Relaxed structures: Fm-3m TaN(100) on Cmc21 Rb2S3(110)

10 cells of TaN(100) on 2 of Rb2S3(110), with [011] along [1-10]; the film is strained by +2.9% and −1.5% in the plane and +0.0% along its normal. The learned potential PET-MAD placed the film on the substrate, for up to three pairs of terminations. DFT then relaxed up to 6 Å on each side of the interface, with the rest of the substrate held and the rest of the film rigid, and the same atoms of each slab alone.

The interface (60 N, 24 Rb, 36 S and 60 Ta atoms), relaxed in r2SCAN+rVV10:
180
Lattice="6.3876 0 0 0 15.2767 0 0 0 44.8" pbc="T T F"
Rb 0.746 0.175 7.018
S 3.948 0.984 6.984
Rb 0.746 7.813 7.018
S 3.948 8.623 6.984
S 2.843 2.272 8.179
S 2.843 9.911 8.179
Rb 3.65 5.792 8.805
Rb 3.65 13.431 8.805
S 0.47 5.084 9.044
S 0.47 12.722 9.044
S 2.243 1.219 9.88
S 2.243 8.857 9.88
Rb 5.454 2.099 10.018
Rb 5.454 9.738 10.018
S 6.28 6.233 10.693
S 6.28 13.871 10.693
S 4.927 5.061 11.777
S 4.927 12.7 11.777
Rb 1.731 3.839 12.049
Rb 1.731 11.477 12.049
Rb 2.934 0.02 12.915
Rb 2.934 7.658 12.915
S 6.152 1.253 13.174
S 6.152 8.891 13.174
S 4.808 2.417 14.264
S 4.808 10.056 14.264
Rb 5.66 5.951 14.877
Rb 5.66 13.589 14.877
S 2.492 5.072 15.137
S 2.492 12.71 15.137
S 4.2 1.253 15.884
S 4.2 8.891 15.884
Rb 1.033 2.132 16.145
Rb 1.033 9.77 16.145
S 1.885 6.236 16.758
S 1.885 13.875 16.758
S 0.541 5.072 17.848
S 0.541 12.71 17.848
Rb 3.758 3.839 18.106
Rb 3.758 11.477 18.106
Rb 4.838 7.593 18.802
Rb 4.995 0.076 18.963
S 1.809 8.909 19.18
S 1.89 1.308 19.331
S 0.333 10.047 20.138
S 0.48 2.404 20.421
Rb 1.217 6.052 20.824
Rb 1.145 13.592 20.971
S 4.26 12.803 21.091
S 4.313 5.048 21.5
S 5.885 8.766 21.571
S 6.23 1.157 21.974
Rb 2.746 9.355 22.321
Rb 3.108 1.82 22.557
S 3.772 13.716 22.895
S 4.25 6.358 23.142
Rb 5.784 11.298 23.441
Rb 0.201 3.966 23.518
S 2.282 6.432 23.894
S 2.457 12.33 23.856
N 3.874 1.718 25.824
N 0.695 1.665 26.211
N 3.911 4.716 26.25
N 0.635 7.733 26.169
N 3.895 7.886 26.226
N 0.769 10.862 26.184
N 4.024 13.934 26.18
N 0.733 13.994 26.31
N 0.64 4.725 26.396
Ta 2.311 6.258 26.448
N 3.947 10.827 26.376
Ta 2.461 12.473 26.437
Ta 2.395 0.232 26.521
Ta 5.385 0.268 26.491
Ta 5.386 6.343 26.539
Ta 2.187 9.197 26.539
Ta 2.376 3.125 26.559
Ta 5.369 3.113 26.571
Ta 5.569 9.313 26.593
Ta 5.651 12.409 26.617
Ta 3.884 1.636 28.482
Ta 0.644 1.805 28.505
Ta 0.648 4.558 28.526
Ta 3.78 4.897 28.506
Ta 3.801 7.675 28.5
Ta 0.63 7.862 28.481
Ta 0.581 10.794 28.493
Ta 3.789 10.972 28.515
Ta 0.702 13.812 28.489
Ta 3.78 13.851 28.468
N 5.507 0.102 28.614
N 2.199 0.16 28.646
N 2.361 3.213 28.688
N 5.325 3.258 28.693
N 5.55 6.239 28.653
N 2.086 6.258 28.701
N 2.307 9.347 28.651
N 5.303 9.326 28.703
N 2.176 12.326 28.728
N 5.426 12.385 28.739
N 0.715 1.672 30.696
N 3.92 1.665 30.657
N 0.719 4.73 30.721
N 3.912 4.75 30.7
N 0.724 7.813 30.68
N 3.906 7.79 30.693
N 0.725 10.856 30.689
N 3.917 10.859 30.713
N 0.733 13.915 30.702
N 3.909 13.907 30.67
Ta 5.522 0.147 30.942
Ta 2.335 0.164 30.943
Ta 2.337 3.191 30.942
Ta 5.504 3.208 30.932
Ta 2.307 6.269 30.927
Ta 5.527 6.283 30.939
Ta 2.327 9.324 30.944
Ta 5.519 9.323 30.924
Ta 2.337 12.377 30.954
Ta 5.537 12.393 30.954
Ta 0.295 1.684 32.916
Ta 3.489 1.684 32.916
Ta 0.295 4.739 32.916
Ta 3.489 4.739 32.916
Ta 0.295 7.795 32.916
Ta 3.489 7.795 32.916
Ta 0.295 10.85 32.916
Ta 3.489 10.85 32.916
Ta 0.295 13.905 32.916
Ta 3.489 13.905 32.916
N 1.882 0.16 33.094
N 5.076 0.16 33.094
N 1.882 3.215 33.094
N 5.076 3.215 33.094
N 1.882 6.27 33.094
N 5.076 6.27 33.094
N 1.882 9.326 33.094
N 5.076 9.326 33.094
N 1.882 12.381 33.094
N 5.076 12.381 33.094
N 0.396 1.685 35.108
N 3.59 1.685 35.108
N 0.396 4.74 35.108
N 3.59 4.74 35.108
N 0.396 7.795 35.108
N 3.59 7.795 35.108
N 0.396 10.851 35.108
N 3.59 10.851 35.108
N 0.396 13.906 35.108
N 3.59 13.906 35.108
Ta 1.984 0.153 35.344
Ta 5.178 0.153 35.344
Ta 1.984 3.208 35.344
Ta 5.178 3.208 35.344
Ta 1.984 6.264 35.344
Ta 5.178 6.264 35.344
Ta 1.984 9.319 35.344
Ta 5.178 9.319 35.344
Ta 1.984 12.375 35.344
Ta 5.178 12.375 35.344
Ta 0.245 1.677 37.266
Ta 3.438 1.677 37.266
Ta 0.245 4.733 37.266
Ta 3.438 4.733 37.266
Ta 0.245 7.788 37.266
Ta 3.438 7.788 37.266
Ta 0.245 10.843 37.266
Ta 3.438 10.843 37.266
Ta 0.245 13.899 37.266
Ta 3.438 13.899 37.266
N 1.845 0.153 37.617
N 5.039 0.153 37.617
N 1.845 3.208 37.617
N 5.039 3.208 37.617
N 1.845 6.264 37.617
N 5.039 6.264 37.617
N 1.845 9.319 37.617
N 5.039 9.319 37.617
N 1.845 12.374 37.617
N 5.039 12.374 37.617

The strained slab of Fm-3m TaN(100) alone (60 N and 60 Ta atoms), relaxed in r2SCAN+rVV10:
120
Lattice="6.3876 0 0 0 15.2767 0 0 0 25.6" pbc="T T F"
N 4.08 10.98 7.042
N 4.02 1.786 7.122
N 0.829 1.851 7.123
N 0.832 4.846 7.122
N 4.024 4.911 7.113
N 4.057 7.908 7.127
N 0.868 7.956 7.069
N 0.882 10.989 7.143
N 0.855 14.009 7.089
N 4.049 14.067 7.126
Ta 2.395 0.289 7.479
Ta 5.655 0.293 7.484
Ta 2.45 3.348 7.484
Ta 5.58 3.349 7.483
Ta 2.404 6.401 7.474
Ta 5.66 6.403 7.481
Ta 5.672 9.447 7.475
Ta 2.507 9.463 7.477
Ta 2.501 12.507 7.48
Ta 5.647 12.515 7.475
Ta 0.791 1.687 9.423
Ta 3.993 1.959 9.426
Ta 3.992 4.747 9.425
Ta 0.788 5.011 9.418
Ta 0.781 7.857 9.416
Ta 3.929 8.017 9.406
Ta 0.695 10.974 9.405
Ta 3.96 11.005 9.412
Ta 3.943 13.945 9.411
Ta 0.786 14.144 9.419
N 2.506 0.299 9.597
N 5.452 0.285 9.586
N 2.258 3.353 9.582
N 5.73 3.352 9.593
N 2.486 6.402 9.598
N 5.458 6.421 9.587
N 5.563 9.433 9.612
N 2.304 9.495 9.603
N 2.284 12.49 9.6
N 5.596 12.543 9.61
N 0.876 1.807 11.612
N 4.068 1.835 11.613
N 0.875 4.897 11.609
N 4.068 4.87 11.611
N 0.872 7.931 11.601
N 4.064 7.949 11.603
N 0.868 10.985 11.603
N 4.064 10.99 11.595
N 0.872 14.049 11.606
N 4.066 14.027 11.605
Ta 5.656 0.294 11.846
Ta 2.46 3.351 11.844
Ta 5.657 6.409 11.847
Ta 2.499 0.289 11.861
Ta 5.693 3.352 11.856
Ta 2.498 6.41 11.864
Ta 2.477 9.465 11.859
Ta 5.683 9.459 11.867
Ta 2.473 12.513 11.855
Ta 5.687 12.513 11.867
Ta 0.443 1.825 13.829
Ta 3.637 1.825 13.829
Ta 0.443 4.881 13.829
Ta 3.637 4.881 13.829
Ta 0.443 7.936 13.829
Ta 3.637 7.936 13.829
Ta 0.443 10.991 13.829
Ta 3.637 10.991 13.829
Ta 0.443 14.047 13.829
Ta 3.637 14.047 13.829
N 2.03 0.301 14.007
N 5.223 0.301 14.007
N 2.03 3.356 14.007
N 5.223 3.356 14.007
N 2.03 6.412 14.007
N 5.223 6.412 14.007
N 2.03 9.467 14.007
N 5.223 9.467 14.007
N 2.03 12.522 14.007
N 5.223 12.522 14.007
N 0.544 1.826 16.021
N 3.738 1.826 16.021
N 0.544 4.881 16.021
N 3.738 4.881 16.021
N 0.544 7.937 16.021
N 3.738 7.937 16.021
N 0.544 10.992 16.021
N 3.738 10.992 16.021
N 0.544 14.047 16.021
N 3.738 14.047 16.021
Ta 2.132 0.294 16.257
Ta 5.325 0.294 16.257
Ta 2.132 3.35 16.257
Ta 5.325 3.35 16.257
Ta 2.132 6.405 16.257
Ta 5.325 6.405 16.257
Ta 2.132 9.46 16.257
Ta 5.325 9.46 16.257
Ta 2.132 12.516 16.257
Ta 5.325 12.516 16.257
Ta 0.392 1.819 18.179
Ta 3.586 1.819 18.179
Ta 0.392 4.874 18.179
Ta 3.586 4.874 18.179
Ta 0.392 7.929 18.179
Ta 3.586 7.929 18.179
Ta 0.392 10.985 18.179
Ta 3.586 10.985 18.179
Ta 0.392 14.04 18.179
Ta 3.586 14.04 18.179
N 1.992 0.294 18.53
N 5.186 0.294 18.53
N 1.992 3.349 18.53
N 5.186 3.349 18.53
N 1.992 6.405 18.53
N 5.186 6.405 18.53
N 1.992 9.46 18.53
N 5.186 9.46 18.53
N 1.992 12.515 18.53
N 5.186 12.515 18.53
